Relaxed point defects in TaAlO4 (Cmmm)

Each is one defect in a periodic cell, named by the atoms that it adds and removes. Nearby atoms may have rearranged, and its site needn't be the most stable one. Unless it was free, the lattice is the bulk crystal's, which may come from another functional.

Al in place of one O atom (Al14O51Ta13, charge +4, atomic moments summing to 0.5 μB), loosely relaxed in r2SCAN:
78
Lattice="-6.3797 6.4966 2.9872 3.1899 3.2483 8.9617 3.1899 9.7449 0" pbc="T T T"
Al 1.695 11.34 1.409
Al 0.185 3.534 1.518
O 0 5.275 1.531
O 0.04 7.844 1.474
Al -0.159 9.66 1.473
O -0.072 11.694 1.46
O -1.197 2.967 2.733
O 1.377 9.972 2.728
O -1.983 13.043 2.948
O 1.234 3.229 2.981
O -4.39 6.461 3.026
O 1.977 6.502 3.001
O -1.945 6.55 2.975
Ta 0.014 6.636 3.031
O -1.153 9.705 3.033
O -5.142 9.769 3.019
Ta -3.154 9.764 2.989
Ta -0.094 13.071 3.026
Ta 3.298 9.513 3.102
O -0.035 5.169 4.408
O -3.167 8.412 4.448
O 3.253 10.989 4.428
O -0.006 11.698 4.431
Al 0.061 3.173 4.475
Al -3.112 6.502 4.475
O 0.09 7.837 4.548
O -3.159 11.021 4.499
Al -3.212 12.903 4.523
O 0.087 14.317 4.465
O -3.154 14.857 4.506
O 3.149 8.355 4.557
Al -0.034 9.785 4.563
O 1.239 9.82 5.949
O 2 12.965 5.918
O -1.201 16.251 5.912
O 1.233 3.314 5.991
Ta 0.034 6.356 5.957
O 1.997 6.357 6.03
O -1.942 6.515 5.998
Ta -3.144 9.616 5.984
O -1.207 9.738 6.008
Ta 3.189 9.814 6.04
O -1.943 13.006 5.965
Ta 0.022 12.959 5.993
O 0.08 7.82 7.418
O -3.167 11.051 7.394
Al 3.175 13.044 7.438
O -0.014 5.212 7.543
Al 3.217 6.419 7.505
O -3.205 8.437 7.52
O 3.155 8.428 7.481
Al 0.021 9.76 7.475
O 3.277 11.102 7.495
O 0.013 11.684 7.47
Al -3.181 12.935 7.48
O 0.025 14.297 7.451
Al 0.002 16.246 7.462
Ta -0.124 6.68 8.918
O 1.241 9.766 8.949
Ta -3.174 9.9 8.932
O 1.997 12.964 8.919
O -1.232 16.171 8.92
O -1.206 9.735 8.972
Ta 3.198 9.743 8.974
O 5.177 9.728 8.966
O -1.958 12.932 8.985
Ta -0.012 12.999 8.964
O 1.204 16.26 8.967
O 1.996 6.26 9.139
O 4.532 13.189 9.127
O -0.047 18.103 10.332
Al 0.048 9.797 10.441
Al -0.065 16.181 10.422
O 0.047 7.849 10.471
O 0.027 11.697 10.466
O 0.052 14.3 10.458
O -3.115 10.966 10.568
Ta 0.125 19.16 11.859

Al in place of one Ta atom (Al14O52Ta12, charge -1, atomic moments summing to 0.9 μB), loosely relaxed in r2SCAN:
78
Lattice="-6.3797 6.4966 2.9872 3.1899 3.2483 8.9617 3.1899 9.7449 0" pbc="T T T"
O -0.003 1.302 1.423
Al 0.007 3.205 1.47
O -0.007 5.175 1.49
O -0.003 7.804 1.475
Al 0.05 9.736 1.464
O 0.016 11.677 1.481
Ta 3.194 9.742 2.821
Ta -0.01 6.495 2.94
O -1.22 3.239 2.974
O 1.222 3.235 2.964
O -4.471 6.502 2.986
O -1.991 6.495 2.991
O 1.962 6.505 2.985
O 1.225 9.738 2.997
O -5.148 9.763 2.972
Ta -3.179 9.771 3.048
O -1.211 9.752 2.971
O -1.964 12.97 2.985
Ta -0.001 12.985 2.99
O -3.184 14.934 4.416
Al 0.003 3.233 4.467
O -0.003 5.177 4.462
Al -3.238 6.507 4.461
O -0.008 7.806 4.471
O -3.187 8.437 4.483
O 3.196 8.425 4.455
Al 0.003 9.743 4.475
O -3.184 11.068 4.5
O 3.185 11.057 4.452
O 0.009 11.682 4.487
Al -3.193 13.029 4.471
O -0.006 14.306 4.474
Ta -0.008 6.487 5.941
Ta 3.192 9.741 5.873
O 1.223 3.242 5.951
O -1.972 6.49 5.976
O 1.967 6.488 5.974
O -1.218 9.747 5.959
O 1.22 9.742 5.982
O -1.965 13 5.968
Ta 0.01 13 5.999
O 1.974 12.999 5.965
O -1.221 16.246 5.99
Ta -3.19 9.748 6.069
O 3.186 8.42 7.441
O 3.186 4.555 7.526
O 0.008 5.183 7.468
Al 3.195 6.459 7.47
O -0.007 7.806 7.455
O -3.183 8.432 7.49
Al -0.001 9.745 7.468
O -3.194 11.064 7.487
O 3.19 11.051 7.459
O 0.01 11.683 7.471
Al -3.189 12.993 7.464
Al 3.239 12.981 7.48
O 0.004 14.311 7.479
Al -0.001 16.255 7.474
Ta 3.181 9.716 8.894
O -1.223 9.75 8.945
Ta 0.003 6.504 8.953
O 1.966 6.518 8.957
O 1.213 9.736 8.971
O 5.15 9.725 8.969
O -1.96 12.984 8.956
Ta 0.012 12.995 9.003
O 1.993 12.994 8.95
O 4.474 12.987 8.955
O 1.222 16.249 8.968
O -1.22 16.253 8.977
Ta -3.192 9.745 9.122
O -0.013 7.811 10.461
Al -0.049 9.753 10.479
O 0.006 11.684 10.466
O 0.01 14.314 10.453
Al -0.005 16.283 10.472
O 0.005 18.186 10.518
Al -3.187 9.744 11.945

Ta in place of one O atom (Al13O51Ta14, charge +1, atomic moments summing to 1.5 μB), loosely relaxed in r2SCAN:
78
Lattice="-6.3797 6.4966 2.9872 3.1899 3.2483 8.9617 3.1899 9.7449 0" pbc="T T T"
O 0.01 7.837 1.444
Al 0.3 3.582 1.53
O -0.033 5.288 1.478
Al -0.217 9.631 1.452
Ta 1.882 11.304 1.508
O -0.172 11.716 1.501
O -1.228 3.155 2.878
Ta 0.019 6.614 2.929
Ta 3.336 9.613 2.928
O 1.228 9.866 2.884
O 1.264 3.348 3.023
O 1.959 6.416 3.009
O -4.333 6.505 3.019
O -1.944 6.546 2.993
Ta -3.17 9.693 3.039
O -1.209 9.692 3.006
O -5.148 9.783 2.982
O -2.021 12.993 2.96
Ta -0.14 13.119 3.02
Ta -3.027 16.087 3.067
O -0.056 5.186 4.417
O -0.012 11.706 4.414
Al 0.027 3.229 4.487
Al -3.091 6.521 4.502
O 0.071 7.828 4.506
O 3.108 8.289 4.514
O -3.181 8.428 4.513
Al 0.021 9.77 4.488
O -3.175 11.023 4.478
O 3.228 11.114 4.475
Al -3.233 12.897 4.509
O 0.007 14.33 4.507
O -3.153 14.713 4.48
Ta 3.161 9.734 5.802
Ta 0.029 6.392 5.914
O -1.156 16.258 5.937
O 1.214 3.334 5.983
O 1.965 6.397 6.02
O -1.935 6.51 6.006
O -1.196 9.769 5.962
O 1.209 9.815 5.974
O -1.955 12.921 5.985
Ta 0.004 12.911 5.994
O 1.965 13.009 5.95
Ta -3.126 9.731 6.077
O 0.029 7.838 7.425
O 3.241 11.119 7.441
Al 3.168 13.022 7.443
O -0.007 14.302 7.435
O 3.246 4.548 7.505
O -0.035 5.223 7.527
Al 3.19 6.457 7.471
O -3.21 8.413 7.481
O 3.119 8.378 7.471
Al 0.01 9.771 7.474
O -3.146 11.039 7.506
O -0.009 11.686 7.505
Al -3.194 12.932 7.477
Al -0.016 16.244 7.458
Ta 3.178 9.764 8.785
Ta -0.137 6.653 8.898
O 1.946 12.982 8.913
O -1.25 16.147 8.94
O -1.221 9.702 8.969
O 5.123 9.66 8.976
O 1.216 9.773 8.961
O -1.977 12.981 8.982
Ta -0.05 13.065 8.976
O 1.168 16.259 8.961
O 1.946 6.364 9.067
Ta -3.205 9.744 9.086
O 4.419 13.132 9.071
Al 0.046 9.801 10.432
O -0.004 11.7 10.448
O -0.106 18.069 10.425
O 0.009 7.858 10.459
O 0.031 14.299 10.488
Al -0.115 16.199 10.453

Ta in place of one O atom (Al13O51Ta14, charge +3), loosely relaxed in r2SCAN:
78
Lattice="-6.3797 6.4966 2.9872 3.1899 3.2483 8.9617 3.1899 9.7449 0" pbc="T T T"
Ta -1.214 1.421 0.726
O 0.052 5.308 1.464
O -0.021 7.852 1.516
Al -0.217 9.659 1.528
Al 0.204 3.547 1.606
O 1.372 10.054 2.428
Ta 3.3 9.856 2.825
O -1.22 3.262 2.864
O -1.985 13.202 2.935
O -4.414 6.346 3.017
O -1.973 6.526 3
Ta 0.008 6.581 2.993
O -5.152 9.779 3.03
Ta 0.038 12.996 3.025
Ta -2.99 15.376 2.996
O 1.233 3.327 3.063
O 1.946 6.411 3.058
Ta -3.19 9.698 3.072
O -1.163 9.732 3.078
O 3.076 8.44 4.406
O -0.001 11.654 4.434
Al 0.014 3.243 4.518
O -0.054 5.189 4.456
Al -3.113 6.478 4.487
Al 3.175 6.504 4.508
O 0.052 7.837 4.523
O -3.174 8.422 4.528
O -3.185 11.034 4.486
O 3.184 11.097 4.451
O 0.03 14.269 4.486
Al -3.215 12.853 4.603
Al -0.139 9.734 4.659
O -3.104 14.685 4.755
Ta 3.134 9.716 5.835
O -1.173 16.297 5.89
O 1.21 3.346 5.987
Ta 0.025 6.377 5.971
O -1.94 6.482 6.017
O 1.177 9.787 5.986
O -1.95 12.878 6.041
Ta -0.012 12.948 6.015
O 1.962 13.006 5.959
O 1.995 6.451 6.06
Ta -3.19 9.692 6.122
O -1.249 9.792 6.073
O -0.004 7.865 7.406
O 3.165 11.079 7.389
Al 3.153 12.971 7.423
Al -0.051 16.258 7.434
Al 3.228 6.63 7.495
O -3.23 8.439 7.53
O 3.194 8.481 7.499
Al -0.011 9.805 7.521
O -3.181 11.069 7.516
O 0.026 11.695 7.531
O -0.025 14.292 7.45
O 0.04 5.226 7.57
O 3.092 4.406 7.852
Ta -0.216 6.752 8.917
Ta 3.163 9.863 8.877
O 4.48 12.754 8.859
O -1.282 16.118 8.895
O 1.145 16.192 8.917
O 1.994 6.523 9.012
O -1.241 9.777 9.02
O 1.221 9.774 8.986
O 5.206 9.928 8.971
O -1.976 12.989 9.023
Ta -0.019 13.037 8.997
O 1.978 12.995 8.952
Ta -3.223 9.934 9.136
O -0.048 18.008 10.138
O 3.195 14.955 10.3
Al -0.11 16.143 10.38
O 0.006 7.844 10.47
Al 0.014 9.788 10.477
O 0.009 11.7 10.484
O 0.038 14.303 10.515

Ta in place of one O atom (Al13O51Ta14, charge +5), loosely relaxed in r2SCAN:
78
Lattice="-6.3797 6.4966 2.9872 3.1899 3.2483 8.9617 3.1899 9.7449 0" pbc="T T T"
Ta -1.227 1.641 0.623
O 0.027 5.322 1.488
O -0.045 7.87 1.53
Al -0.169 9.698 1.512
Al 0.51 3.674 1.683
O -0.883 2.648 2.251
O 1.302 9.944 2.638
O -1.949 13.016 2.937
O -4.418 6.321 3.031
O -1.987 6.561 2.999
Ta -0.023 6.628 3.043
Ta -3.185 9.657 3.039
O -1.221 9.784 3.049
Ta 3.201 9.827 3.012
Ta -0.103 12.906 2.969
O 1.928 6.435 3.072
O -5.278 9.619 3.076
Ta -3.014 15.493 3.053
O 1.28 3.338 3.222
O -0.097 5.157 4.43
O 3.114 8.471 4.409
O 0.112 11.647 4.42
O 0.11 14.218 4.383
Al -3.143 6.461 4.495
Al 3.167 6.482 4.491
O 0.015 7.852 4.526
O -3.19 8.421 4.537
O -3.354 11.002 4.489
O 3.202 11.113 4.536
Al -0.043 9.748 4.576
Al -3.278 12.854 4.624
Al 0.181 3.24 4.708
O -3.1 14.734 4.758
O -1.245 16.329 5.883
Ta -0.015 6.34 5.983
O -1.99 6.469 5.987
O 1.956 6.469 5.981
Ta 3.155 9.737 5.963
O 1.214 9.771 5.981
O -1.21 9.853 5.999
O -1.943 12.866 5.976
Ta 0.003 12.963 5.983
O 1.99 13.016 5.987
O 1.259 3.371 6.136
Ta -3.102 9.671 6.113
O -0.094 7.898 7.305
Al 3.185 6.669 7.422
O 3.195 11.105 7.434
O -0.051 14.297 7.423
Al -0.071 16.264 7.419
O 3.257 8.507 7.533
Al 0.017 9.824 7.482
O -3.122 11.054 7.535
O 0.016 11.704 7.513
Al 3.11 13.022 7.499
O -0.053 5.254 7.58
O -3.197 8.451 7.565
O 3.093 4.365 7.856
O 1.822 6.586 8.668
Ta -0.252 6.888 8.881
O -1.274 16.146 8.888
O 1.136 16.192 8.942
O -1.189 9.667 9.032
O 1.235 9.762 8.963
Ta 3.17 9.888 8.954
O 5.222 9.954 9.002
O 4.394 12.921 9
O -2.009 12.991 8.999
O 1.926 13.009 8.985
Ta -0.045 13.06 8.97
Ta -3.158 9.902 9.119
O 3.218 14.971 10.244
O -0.016 18.021 10.232
Al -0.146 16.148 10.379
O 0.122 7.817 10.537
Al 0.045 9.78 10.48
O -0.048 11.688 10.46
O -0.076 14.29 10.54

Ta in place of one O atom (Al13O51Ta14, charge +7), loosely relaxed in r2SCAN:
78
Lattice="-6.3797 6.4966 2.9872 3.1899 3.2483 8.9617 3.1899 9.7449 0" pbc="T T T"
O 2.087 6.578 0.034
Al -0.192 9.575 1.444
Al 0.094 3.346 1.523
O -0.118 5.197 1.465
O 0.214 1.487 1.613
O -0.057 7.739 1.608
O -3.173 4.169 1.721
O -3.323 6.479 2.877
O 1.209 10.098 2.875
Ta 0.371 12.068 2.904
O -1.175 3.144 3.025
O 1.242 3.427 3.04
Ta 0.272 6.334 2.991
O 2.082 6.466 2.958
Ta -3.217 9.72 2.999
O -5.151 9.822 2.983
O -1.203 9.768 3.013
Ta 3.321 9.789 3
Ta -1.35 14.694 2.976
O -1.776 12.839 3.102
O -2.847 15.284 4.225
O -0.067 7.72 4.353
O 3.134 8.45 4.372
Al 0.076 3.229 4.534
O -0.074 5.173 4.499
O -3.194 8.442 4.512
Al -0.085 9.599 4.538
O -3.162 11.014 4.489
O 3.252 11.05 4.494
Al -3.123 12.793 4.502
O -0.139 14.468 4.534
O -0.022 11.535 4.67
Al -3.074 6.647 4.793
O 1.993 6.568 5.921
O 1.207 9.639 5.936
Ta 3.134 9.675 5.95
O 1.963 12.993 5.894
O -1.966 13.06 5.923
Ta 0.068 6.514 5.998
O -1.229 9.639 6.004
Ta -3.166 9.769 6.024
Ta 0.014 13.033 5.958
O 1.277 3.249 6.07
O -1.905 6.609 6.112
O -1.168 16.317 6.081
Al 3.246 6.607 7.413
Al 0.009 9.756 7.394
O 3.206 11.038 7.393
O -0.074 11.739 7.438
Al 3.082 12.974 7.389
O 0.079 14.379 7.43
O -0.051 5.168 7.461
O 0.116 7.775 7.528
O -3.23 8.473 7.51
O 3.199 8.463 7.547
O -3.1 11.081 7.527
Al -3.074 13.012 7.491
Al 0.018 16.306 7.559
Ta -0.087 6.494 8.947
O -1.158 9.682 8.912
O 1.287 9.821 8.856
Ta 3.242 9.859 8.928
O 1.928 12.818 8.877
O 4.303 12.901 8.943
Ta 0.001 13.114 8.887
O -1.944 13.155 8.942
Ta 2.738 3.964 8.966
O 1.997 6.092 9.019
Ta -3.16 9.754 8.966
O -1.243 16.22 8.974
O 1.176 16.36 9.087
Al 0.084 10.096 10.087
O 3.027 14.662 10.176
O -3.076 11.246 10.312
O -0.004 11.792 10.405
Al -0.154 16.055 10.397
O 0.065 14.3 10.486
O -2.844 8.823 10.757

Ta in place of one O atom (Al13O51Ta14, charge -1, atomic moments summing to 1.6 μB), loosely relaxed in r2SCAN:
78
Lattice="-6.3797 6.4966 2.9872 3.1899 3.2483 8.9617 3.1899 9.7449 0" pbc="T T T"
Al -0.274 9.551 1.446
Al 0.3 3.471 1.538
O -0.025 5.216 1.507
O 0.04 7.782 1.501
Ta 1.707 11.327 1.518
O -0.354 11.458 1.46
Ta -0.089 13.038 2.833
Ta 3.355 9.667 2.918
O 1.251 9.867 2.918
O -1.214 3.143 2.963
O 1.262 3.312 3.048
O 1.977 6.428 2.982
O -4.358 6.604 3.024
O -1.931 6.594 2.976
O -1.221 9.62 3.032
O -5.149 9.793 2.969
Ta -3.17 9.753 2.953
O -2.016 12.986 2.983
Ta 0.024 6.51 3.092
Ta -3.04 16.175 3.078
O -0.03 11.616 4.441
O 0.014 14.416 4.449
Al 0.031 3.234 4.513
O -0.042 5.179 4.501
Al -3.087 6.548 4.471
O 0.091 7.831 4.507
O 3.136 8.346 4.494
O -3.207 8.459 4.488
Al 0.023 9.741 4.495
O -3.172 11.036 4.476
O 3.242 11.057 4.49
Al -3.199 12.93 4.482
O -3.16 14.778 4.486
Ta -0.005 12.998 5.767
Ta 3.179 9.717 5.886
O 1.219 3.271 5.989
O 1.972 6.438 5.989
O -1.931 6.556 5.976
Ta -3.117 9.732 6.025
O -1.194 9.732 5.97
O 1.23 9.787 5.978
O -1.957 12.973 5.985
O 1.958 12.962 5.952
O -1.146 16.292 5.958
Ta 0.023 6.495 6.154
O -0.044 11.696 7.415
Al 3.156 12.985 7.434
O 0.013 14.332 7.421
O 3.216 4.565 7.489
O -0.045 5.132 7.498
Al 3.191 6.468 7.46
O 0.042 7.893 7.493
O -3.198 8.43 7.477
O 3.128 8.398 7.494
Al 0.015 9.785 7.476
O -3.166 11.047 7.482
O 3.261 11.055 7.458
Al -3.197 12.947 7.46
Al 0.023 16.254 7.472
Ta -0.052 13.015 8.822
O -1.23 9.793 8.947
O 1.23 9.838 8.948
Ta 3.188 9.75 8.919
O 1.93 12.856 8.879
O -1.237 16.173 8.95
O 1.165 16.283 8.949
O 1.946 6.346 9.011
O 5.143 9.672 8.96
O -1.985 12.994 8.972
Ta -0.108 6.555 9.119
Ta -3.186 9.74 9.058
O 4.41 13.098 9.068
Al 0.044 9.846 10.429
O -0.013 11.719 10.433
O 0.043 14.292 10.431
O -0.052 18.111 10.45
O -0.019 8.027 10.46
Al -0.054 16.211 10.454

Ta in place of one O atom (Al13O51Ta14, charge -3), loosely relaxed in r2SCAN:
78
Lattice="-6.3797 6.4966 2.9872 3.1899 3.2483 8.9617 3.1899 9.7449 0" pbc="T T T"
Al 0.296 3.472 1.515
O -0.015 5.231 1.487
O 0.028 7.774 1.489
Al -0.251 9.558 1.463
O -0.422 11.439 1.492
Ta 1.703 11.383 1.505
Ta -0.059 12.986 2.838
Ta 3.309 9.732 2.922
O 1.224 9.843 2.92
O -1.19 3.206 2.959
O 1.276 3.351 3.029
O 1.977 6.41 2.98
O -4.372 6.602 3.015
O -1.943 6.574 2.988
O -1.222 9.591 3.045
Ta -3.165 9.741 2.976
O -5.13 9.818 2.957
O -2.017 12.985 2.992
Ta 0.02 6.503 3.061
Ta -3.084 16.224 3.137
Al 0.029 3.274 4.501
O -0.039 5.186 4.495
Al -3.128 6.543 4.481
O 0.09 7.818 4.499
O 3.157 8.294 4.479
O -3.219 8.458 4.504
Al 0.033 9.724 4.489
O -3.154 11.037 4.475
O 3.234 11.151 4.497
O -0.013 11.596 4.458
Al -3.193 12.949 4.473
O -0.002 14.41 4.467
O -3.201 14.78 4.5
Ta 3.186 9.718 5.797
Ta -0.001 12.997 5.775
O 1.228 3.289 5.981
O 1.967 6.444 5.981
O -1.938 6.548 5.97
O -1.187 9.726 5.962
O 1.237 9.773 5.982
O -1.95 12.954 5.98
O 1.959 12.985 5.963
O -1.16 16.292 5.98
Ta -3.118 9.743 6.071
Ta 0.024 6.504 6.152
O 3.258 11.083 7.446
O -0.038 11.681 7.422
Al 3.167 12.979 7.44
O 0.009 14.321 7.427
O 3.216 4.615 7.477
O -0.035 5.114 7.479
Al 3.19 6.49 7.46
O 0.026 7.892 7.48
O -3.201 8.428 7.484
O 3.134 8.397 7.47
Al 0.016 9.772 7.481
O -3.151 11.058 7.493
Al -3.192 12.941 7.457
Al 0.024 16.254 7.478
Ta 3.192 9.758 8.847
Ta -0.044 13.002 8.837
O -1.231 9.78 8.948
O 1.929 12.848 8.886
O 1.173 16.263 8.939
O 1.981 6.427 8.985
O 5.141 9.665 8.953
O 1.225 9.817 8.956
O -1.98 12.99 8.975
O -1.239 16.173 8.957
Ta -0.054 6.49 9.117
Ta -3.189 9.734 9.131
O 4.395 13.09 9.061
Al 0.025 9.809 10.443
O -0.01 11.699 10.439
O 0.044 14.276 10.432
O -0.025 7.982 10.461
Al -0.018 16.201 10.451
O -0.04 18.084 10.456

Ta in place of one O atom (Al13O51Ta14, charge +2, atomic moments summing to 2.2 μB), loosely relaxed in r2SCAN:
78
Lattice="-6.3797 6.4966 2.9872 3.1899 3.2483 8.9617 3.1899 9.7449 0" pbc="T T T"
Al -0.226 9.66 1.446
Al 0.302 3.597 1.519
O -0.04 5.297 1.497
O 0.017 7.857 1.452
Ta 1.862 11.341 1.493
O -0.173 11.721 1.482
O -1.234 3.129 2.884
Ta 3.36 9.569 2.938
O 1.257 9.895 2.886
O 1.248 3.306 3.015
O 1.957 6.421 3.01
O -4.334 6.511 3.021
O -1.943 6.559 2.984
Ta 0.02 6.635 2.96
Ta -3.168 9.686 3.03
O -1.203 9.691 3.007
O -5.152 9.791 2.976
O -2.023 12.992 2.958
Ta -0.162 13.129 3.032
Ta -3.018 16.069 3.046
O -0.055 5.181 4.41
O -0.022 11.711 4.412
Al 0.03 3.208 4.486
Al -3.079 6.518 4.496
O 0.072 7.833 4.519
O 3.091 8.314 4.521
O -3.177 8.424 4.508
Al 0.019 9.778 4.489
O -3.188 11.012 4.477
O 3.247 11.045 4.468
Al -3.238 12.884 4.513
O 0.014 14.329 4.503
O -3.147 14.714 4.486
Ta 0.033 6.371 5.921
Ta 3.162 9.731 5.86
O 1.967 12.985 5.937
O -1.15 16.257 5.931
O 1.206 3.321 5.984
O 1.968 6.398 6.022
O -1.931 6.507 6.003
O -1.196 9.773 5.962
O 1.212 9.826 5.971
O -1.958 12.924 5.982
Ta 0 12.901 6.006
Ta -3.123 9.724 6.065
O 0.03 7.839 7.411
O 3.243 11.09 7.442
Al 3.161 13.021 7.439
O 0 14.303 7.424
O 3.247 4.54 7.501
O -0.038 5.224 7.533
Al 3.195 6.455 7.466
O -3.21 8.413 7.479
O 3.121 8.406 7.477
Al 0.007 9.771 7.474
O -3.157 11.033 7.499
O -0.016 11.686 7.51
Al -3.2 12.929 7.479
Al -0.002 16.246 7.457
Ta 3.18 9.769 8.844
Ta -0.151 6.68 8.894
O 1.945 12.978 8.901
O -1.247 16.139 8.935
O -1.222 9.692 8.968
O 5.125 9.661 8.98
O 1.217 9.774 8.958
O -1.979 12.995 8.973
Ta -0.054 13.079 8.975
O 1.167 16.266 8.965
O 1.935 6.379 9.056
Ta -3.206 9.748 9.072
O 4.432 13.147 9.081
Al 0.047 9.806 10.427
O -0.004 11.703 10.436
O -0.112 18.074 10.418
O 0.014 7.858 10.467
O 0.038 14.299 10.49
Al -0.112 16.198 10.453

Ta in place of one O atom (Al13O51Ta14, charge +4, atomic moments summing to 0.7 μB), loosely relaxed in r2SCAN:
78
Lattice="-6.3797 6.4966 2.9872 3.1899 3.2483 8.9617 3.1899 9.7449 0" pbc="T T T"
Ta -1.255 1.413 0.662
O 0.045 5.358 1.465
O -0.006 7.89 1.534
Al -0.228 9.695 1.534
Al 0.179 3.626 1.576
O 1.413 10.087 2.408
O -1.202 3.194 2.8
Ta 3.292 9.776 2.912
O -1.972 13.201 2.926
O 1.21 3.283 3.018
O -4.38 6.356 3.015
O -1.96 6.542 2.998
Ta 0.013 6.612 3.021
O -5.172 9.754 3.049
Ta 0.037 12.998 3.024
Ta -2.915 15.376 2.994
O 1.947 6.413 3.062
Ta -3.191 9.69 3.068
O -1.161 9.737 3.087
O -0.054 5.185 4.443
O 3.082 8.431 4.395
O 0.003 11.653 4.427
Al 0.017 3.226 4.502
Al -3.09 6.478 4.496
Al 3.177 6.477 4.507
O 0.051 7.841 4.549
O -3.159 8.416 4.524
O -3.2 11.025 4.485
O 3.185 11.059 4.46
O 0.059 14.266 4.468
Al -3.228 12.843 4.602
Al -0.154 9.738 4.676
O -3.101 14.675 4.748
Ta 3.131 9.706 5.894
O 1.962 13.005 5.941
O -1.183 16.303 5.88
O 1.203 3.351 5.983
Ta 0.028 6.355 5.981
O -1.939 6.474 6.027
O 1.176 9.781 5.985
O -1.95 12.869 6.03
Ta -0.016 12.938 6.019
O 1.999 6.45 6.064
Ta -3.199 9.678 6.109
O -1.261 9.796 6.084
O -0.009 7.861 7.403
O 3.167 11.086 7.37
Al 3.134 12.98 7.408
O -0.031 14.291 7.439
Al -0.052 16.255 7.439
Al 3.23 6.652 7.494
O -3.24 8.441 7.54
O 3.197 8.502 7.525
Al -0.016 9.806 7.524
O -3.198 11.052 7.51
O 0.022 11.699 7.533
O 0.06 5.227 7.59
O 3.1 4.372 7.859
Ta -0.227 6.772 8.923
Ta 3.17 9.917 8.912
O 4.45 12.778 8.853
O -1.285 16.106 8.894
O 1.142 16.195 8.926
O 1.995 6.536 9.003
O -1.242 9.765 9.024
O 1.226 9.79 8.978
O 5.202 9.911 8.975
O -1.983 12.991 9.023
O 1.968 12.996 8.95
Ta -0.023 13.052 8.993
Ta -3.23 9.91 9.119
O -0.062 18.01 10.166
O 3.196 14.955 10.295
Al -0.117 16.145 10.385
O 0.027 7.852 10.474
Al 0.04 9.798 10.467
O 0.006 11.705 10.478
O 0.03 14.302 10.527

Ta in place of one O atom (Al13O51Ta14, charge +6, atomic moments summing to 0.7 μB), loosely relaxed in r2SCAN:
78
Lattice="-6.3797 6.4966 2.9872 3.1899 3.2483 8.9617 3.1899 9.7449 0" pbc="T T T"
O 0.249 11.819 1.388
O 0.003 5.263 1.505
Al 0.797 3.689 1.601
O -0.08 7.862 1.558
Al -0.102 9.714 1.581
O -3.044 4.595 1.672
O -0.251 2.031 1.945
O 1.191 9.789 2.94
O -2.037 6.604 3.032
Ta -3.179 9.539 2.979
O -1.277 9.814 3.042
Ta 3.164 9.887 2.972
Ta -0.25 12.939 3.005
O -2.088 13.055 2.993
Ta -3.099 15.398 3.004
O -4.504 6.285 3.061
O 1.9 6.432 3.108
Ta -0.059 6.584 3.058
O 1.268 3.422 3.28
O 3.123 8.552 4.444
O 0.12 11.672 4.396
O 0.071 14.22 4.415
O -0.136 5.156 4.465
Al -3.183 6.432 4.527
Al 3.17 6.544 4.486
Al 0.056 9.713 4.499
O -3.582 10.944 4.462
O 3.179 11.197 4.523
O -0.009 7.803 4.555
O -3.276 8.416 4.563
Al -3.356 12.844 4.643
Al 0.193 3.298 4.754
O -3.197 14.769 4.776
Ta 3.162 9.835 5.929
O -1.21 9.876 5.923
O -1.971 12.843 5.941
O -1.276 16.288 5.91
Ta -0.011 6.345 6.011
O -1.988 6.444 6.019
O 1.971 6.501 5.986
O 1.22 9.802 5.99
Ta 0 12.906 5.98
O 1.981 13.048 6.031
Ta -3.09 9.73 6.091
O 1.267 3.373 6.183
Al 3.236 6.828 7.335
O -0.117 7.928 7.26
Al 0.026 9.819 7.443
O -0.043 14.284 7.39
Al -0.084 16.243 7.403
O -3.212 8.443 7.518
O 3.28 8.599 7.502
O 3.173 11.155 7.491
O 0 11.693 7.546
Al 3.083 13.04 7.541
O -3.056 11.049 7.577
O 0.099 5.294 7.688
O 3.129 4.285 7.79
O 1.831 6.786 8.675
Ta -0.272 7.044 8.914
O -1.983 13.087 8.937
Ta -0.024 13.111 8.949
O -1.263 16.14 8.868
O -1.174 9.431 9.046
O 1.201 9.727 8.968
Ta 3.117 9.901 8.967
O 5.179 9.995 9.022
O 1.957 13.081 9.05
O 1.175 16.154 8.975
Ta -3.162 9.81 9.057
O 4.438 12.94 9.086
Ta 2.026 5.013 9.285
O -0.051 17.931 10.207
O -0.089 11.646 10.397
Al -0.21 16.09 10.376
Al 0.013 9.758 10.511
O -0.082 14.262 10.561
O -2.093 12.894 11.861
